Relaxed point defects in AuPt7Sb16 (P-1)

Each is one defect in a periodic cell, named by the atoms that it adds and removes. Nearby atoms may have rearranged, and its site needn't be the most stable one. Unless it was free, the lattice is the bulk crystal's, which may come from another functional.

One Pt vacancy (Au4Pt27Sb64), relaxed in r2SCAN+rVV10:
95
Lattice="-13.0128 -0.0102 -0.0135 0.0136 0.01 13.0154 -6.4691 13.026 26.0341" pbc="T T T"
Pt -3.269 -0.001 3.265
Sb -7.333 0.821 4.077
Sb -0.824 0.817 4.069
Sb -10.573 0.819 5.702
Sb -4.068 0.825 5.701
Pt -6.506 0.004 6.505
Pt 0 0.005 6.501
Pt -9.75 3.25 6.5
Pt -3.244 3.255 6.507
Sb -13.819 2.433 7.294
Sb -7.311 2.446 7.317
Sb -4.042 2.458 8.942
Sb -10.522 2.479 8.958
Pt -9.769 0.001 9.747
Pt -3.256 0.007 9.743
Pt -13.001 3.247 9.737
Pt -6.489 3.271 9.733
Sb -0.833 0.841 10.509
Sb -7.347 0.864 10.53
Sb -8.918 4.133 10.637
Sb -2.411 4.076 10.576
Sb -10.626 0.947 12.137
Sb -11.931 3.891 12.105
Sb -4.034 0.841 12.174
Sb -5.703 3.997 12.212
Au -6.518 0.044 13.02
Pt -3.237 3.26 13.015
Au -12.969 6.467 12.996
Sb -13.784 2.514 13.804
Sb -15.454 5.669 13.842
Sb -7.556 2.619 13.911
Sb -8.861 5.563 13.879
Sb -10.569 2.377 15.378
Sb -4.063 2.444 15.453
Sb -12.14 5.646 15.485
Sb -5.641 5.679 15.52
Pt -12.998 3.239 16.283
Pt -6.486 3.264 16.279
Pt -16.231 6.504 16.272
Pt -9.718 6.51 16.269
Sb -8.965 4.031 17.057
Sb -2.432 4.063 17.087
Sb -13.783 7.31 17.066
Sb -7.293 7.319 17.091
Sb -12.177 4.065 18.698
Sb -5.668 4.077 18.722
Sb -10.542 7.332 18.712
Sb -4.03 7.325 18.722
Pt -12.981 6.506 19.511
Pt -6.474 6.515 19.528
Pt -16.236 9.75 19.51
Sb -15.419 5.685 20.315
Sb -8.914 5.691 20.314
Sb -13.797 8.944 20.317
Sb -7.295 8.958 20.325
Sb -12.154 5.689 21.939
Sb -10.546 8.965 21.949
Sb -5.65 5.704 21.96
Sb -17.037 8.959 21.951
Pt -9.72 6.523 22.72
Pt -16.218 6.511 22.751
Pt -12.984 9.763 22.757
Pt -6.476 9.779 22.761
Sb -13.779 7.328 23.528
Sb -7.293 7.353 23.524
Sb -15.421 10.598 23.573
Sb -8.928 10.58 23.579
Sb -10.434 7.259 25.21
Sb -3.939 7.366 25.196
Sb -12.145 10.522 25.186
Sb -5.642 10.535 25.192
Au -6.434 6.561 26.029
Pt -9.732 9.731 26.028
Pt -16.224 9.805 26.022
Au -6.51 12.985 26.034
Sb -15.522 12.277 26.84
Sb -13.812 9.014 26.863
Sb -7.301 9.012 26.871
Sb -9.004 12.18 26.868
Sb -10.536 8.939 28.476
Sb -17.029 8.957 28.471
Sb -18.663 12.183 28.526
Sb -12.178 12.208 28.522
Pt -12.972 9.773 29.293
Pt -6.467 9.768 29.302
Pt -16.237 13.013 29.329
Sb -15.41 10.572 30.101
Sb -8.919 10.577 30.098
Sb -12.16 10.593 31.732
Sb -5.649 10.589 31.738
Pt -9.721 9.786 32.539
Sb -15.415 12.204 33.338
Sb -8.913 12.221 33.341
Sb -18.663 12.218 34.959
Sb -12.173 12.226 34.984

One Au vacancy (Au3Pt28Sb64), relaxed in r2SCAN+rVV10:
95
Lattice="-13.0128 -0.0102 -0.0135 0.0136 0.01 13.0154 -6.4691 13.026 26.0341" pbc="T T T"
Au -6.506 -0.005 -0.007
Sb -0.776 0.779 4.041
Sb -7.32 0.801 4.069
Sb -10.57 0.807 5.677
Sb -4.057 0.816 5.709
Pt -6.5 0 6.501
Pt 0.007 0.005 6.508
Pt -9.756 3.245 6.497
Pt -3.246 3.253 6.514
Sb -13.819 2.425 7.303
Sb -7.317 2.431 7.307
Sb -10.568 2.44 8.928
Sb -4.05 2.447 8.951
Pt -9.744 0.002 9.73
Pt -3.231 0.017 9.744
Pt -13.007 3.258 9.715
Pt -6.506 3.257 9.746
Sb -7.334 0.834 10.516
Sb -8.956 4.06 10.559
Sb -2.43 4.076 10.566
Sb -0.792 0.887 10.671
Sb -10.697 0.789 12.115
Sb -3.941 0.806 12.207
Sb -12.218 3.951 12.201
Sb -5.678 4.017 12.174
Pt -9.761 3.233 12.996
Pt -3.245 3.28 13.017
Au -12.989 6.492 13.006
Sb -13.886 2.314 13.831
Sb -7.346 2.487 13.841
Sb -15.485 5.668 13.845
Sb -8.984 5.677 13.853
Sb -10.578 2.417 15.442
Sb -4.048 2.44 15.464
Sb -12.174 5.657 15.508
Sb -5.666 5.677 15.518
Pt -13.008 3.247 16.257
Pt -6.493 3.246 16.274
Pt -9.741 6.506 16.28
Pt -3.23 6.511 16.29
Sb -8.947 4.048 17.07
Sb -2.424 4.058 17.087
Sb -13.803 7.323 17.082
Sb -7.306 7.323 17.093
Sb -12.184 4.076 18.708
Sb -5.675 4.063 18.713
Sb -10.545 7.334 18.717
Sb -4.043 7.332 18.723
Pt -12.986 6.524 19.522
Pt -6.482 6.502 19.515
Sb -15.426 5.694 20.313
Sb -8.923 5.692 20.319
Sb -7.285 8.95 20.328
Sb -13.794 8.962 20.323
Sb -12.162 5.703 21.943
Sb -17.044 8.967 21.949
Sb -5.666 5.703 21.954
Sb -10.522 8.978 21.966
Pt -9.728 6.519 22.756
Pt -3.226 6.525 22.76
Pt -12.975 9.78 22.762
Pt -6.46 9.779 22.779
Sb -13.802 7.349 23.518
Sb -7.295 7.369 23.528
Sb -15.42 10.586 23.572
Sb -8.891 10.609 23.594
Sb -10.484 7.349 25.183
Sb -3.983 7.358 25.191
Sb -12.122 10.539 25.195
Sb -5.583 10.711 25.205
Au -6.48 6.534 26.03
Pt -16.223 9.746 26.019
Pt -9.707 9.793 26.04
Sb -7.251 9.075 26.835
Sb -15.527 12.22 26.829
Sb -13.791 9.009 26.862
Sb -8.772 12.237 26.921
Sb -18.676 12.139 28.365
Sb -17.039 8.95 28.47
Sb -10.513 8.966 28.477
Sb -12.135 12.191 28.52
Pt -12.963 9.769 29.29
Pt -6.461 9.768 29.321
Pt -16.237 13.009 29.292
Pt -9.725 13.024 29.306
Sb -15.419 10.579 30.086
Sb -8.9 10.586 30.108
Sb -12.151 10.595 31.729
Sb -5.649 10.601 31.733
Pt -16.222 9.773 32.522
Pt -9.712 9.781 32.539
Sb -15.411 12.21 33.327
Sb -8.898 12.219 33.359
Sb -18.692 12.247 34.995
Sb -12.149 12.225 34.967

One Sb vacancy (Au4Pt28Sb63), relaxed in r2SCAN+rVV10:
95
Lattice="-13.0128 -0.0102 -0.0135 0.0136 0.01 13.0154 -6.4691 13.026 26.0341" pbc="T T T"
Pt -9.75 0.001 3.27
Sb -0.807 0.837 4.019
Sb -7.31 0.819 4.084
Sb -10.565 0.807 5.698
Sb -4.063 0.815 5.702
Pt -9.749 3.243 6.512
Pt -3.245 3.25 6.503
Sb -13.834 2.385 7.23
Sb -7.311 2.437 7.324
Sb -10.585 2.441 8.933
Sb -4.053 2.461 8.959
Pt -13.045 3.213 9.624
Pt -9.768 -0.001 9.735
Pt -6.523 3.26 9.766
Sb -7.339 0.836 10.52
Sb -0.838 0.86 10.477
Sb -9.003 4.057 10.604
Sb -2.378 4.079 10.572
Sb -10.55 0.92 12.148
Sb -3.977 0.853 12.172
Sb -5.644 4.019 12.183
Au -13.019 0.049 12.991
Pt -3.193 3.271 13.008
Au -6.5 6.506 13.024
Pt -9.662 3.232 13.054
Sb -13.552 2.784 13.561
Sb -7.277 2.482 13.891
Sb -15.458 5.68 13.852
Sb -9 5.661 13.863
Sb -10.534 2.437 15.448
Sb -3.994 2.443 15.441
Sb -12.152 5.658 15.46
Sb -5.65 5.678 15.524
Pt -12.977 3.256 16.235
Pt -6.452 3.257 16.296
Pt -16.233 6.508 16.278
Pt -9.733 6.509 16.293
Sb -8.921 4.059 17.097
Sb -2.397 4.068 17.082
Sb -13.782 7.311 17.08
Sb -7.297 7.323 17.099
Sb -12.17 4.069 18.696
Sb -5.665 4.078 18.731
Sb -10.549 7.317 18.727
Sb -4.036 7.321 18.728
Pt -12.981 6.493 19.537
Pt -6.484 6.507 19.534
Pt -16.24 9.75 19.52
Pt -9.738 9.758 19.528
Sb -15.422 5.682 20.324
Sb -8.927 5.688 20.334
Sb -13.801 8.934 20.334
Sb -7.3 8.945 20.327
Sb -12.18 5.652 21.997
Sb -5.671 5.693 21.968
Sb -17.054 8.945 21.952
Sb -10.554 8.946 21.96
Pt -9.742 6.504 22.762
Pt -3.232 6.512 22.767
Pt -12.998 9.749 22.773
Pt -6.489 9.759 22.763
Sb -7.315 7.341 23.536
Sb -13.809 7.31 23.556
Sb -15.441 10.579 23.578
Sb -8.933 10.569 23.582
Sb -10.534 7.284 25.191
Sb -3.983 7.349 25.202
Sb -12.169 10.501 25.208
Sb -5.668 10.566 25.183
Au -12.997 6.534 26.049
Pt -9.745 9.746 26.031
Pt -16.265 9.798 26.022
Au -12.952 13.017 26.027
Sb -15.498 12.231 26.844
Sb -7.308 9.019 26.859
Sb -13.866 9.059 26.916
Sb -8.951 12.209 26.874
Sb -17.046 8.956 28.473
Sb -10.545 8.955 28.486
Sb -18.648 12.188 28.495
Sb -12.147 12.199 28.535
Pt -12.98 9.796 29.318
Pt -6.474 9.769 29.298
Pt -9.717 13.023 29.303
Sb -15.426 10.582 30.104
Sb -8.916 10.577 30.108
Sb -5.651 10.574 31.727
Sb -12.162 10.583 31.754
Pt -6.464 13.011 32.506
Pt -12.971 13.022 32.551
Sb -15.414 12.199 33.343
Sb -8.907 12.205 33.335
Sb -18.672 12.192 34.952
Sb -12.165 12.202 34.985
Pt -9.725 13.02 35.77
